Relaxed crystal structures

MnSnO3 (R3c), relaxed in r2SCAN+U+rVV10:
{"group": "R3c", "cell": {"a": 5.384, "c": 14.005}, "sites": [["Mn", "6a", 0, 0, 0], ["Sn", "6a", 0, 0, 0.2193], ["O", "18b", 0.0495, 0.3546, 0.289]]}

MgMnO3 (R-3), relaxed in r2SCAN+U+rVV10:
{"group": "R-3", "cell": {"a": 4.932, "c": 13.667}, "sites": [["Mg", "6c", 0, 0, 0.1408], ["Mn", "6c", 0, 0, 0.3421], ["O", "18f", 0.0181, 0.3751, 0.922]]}
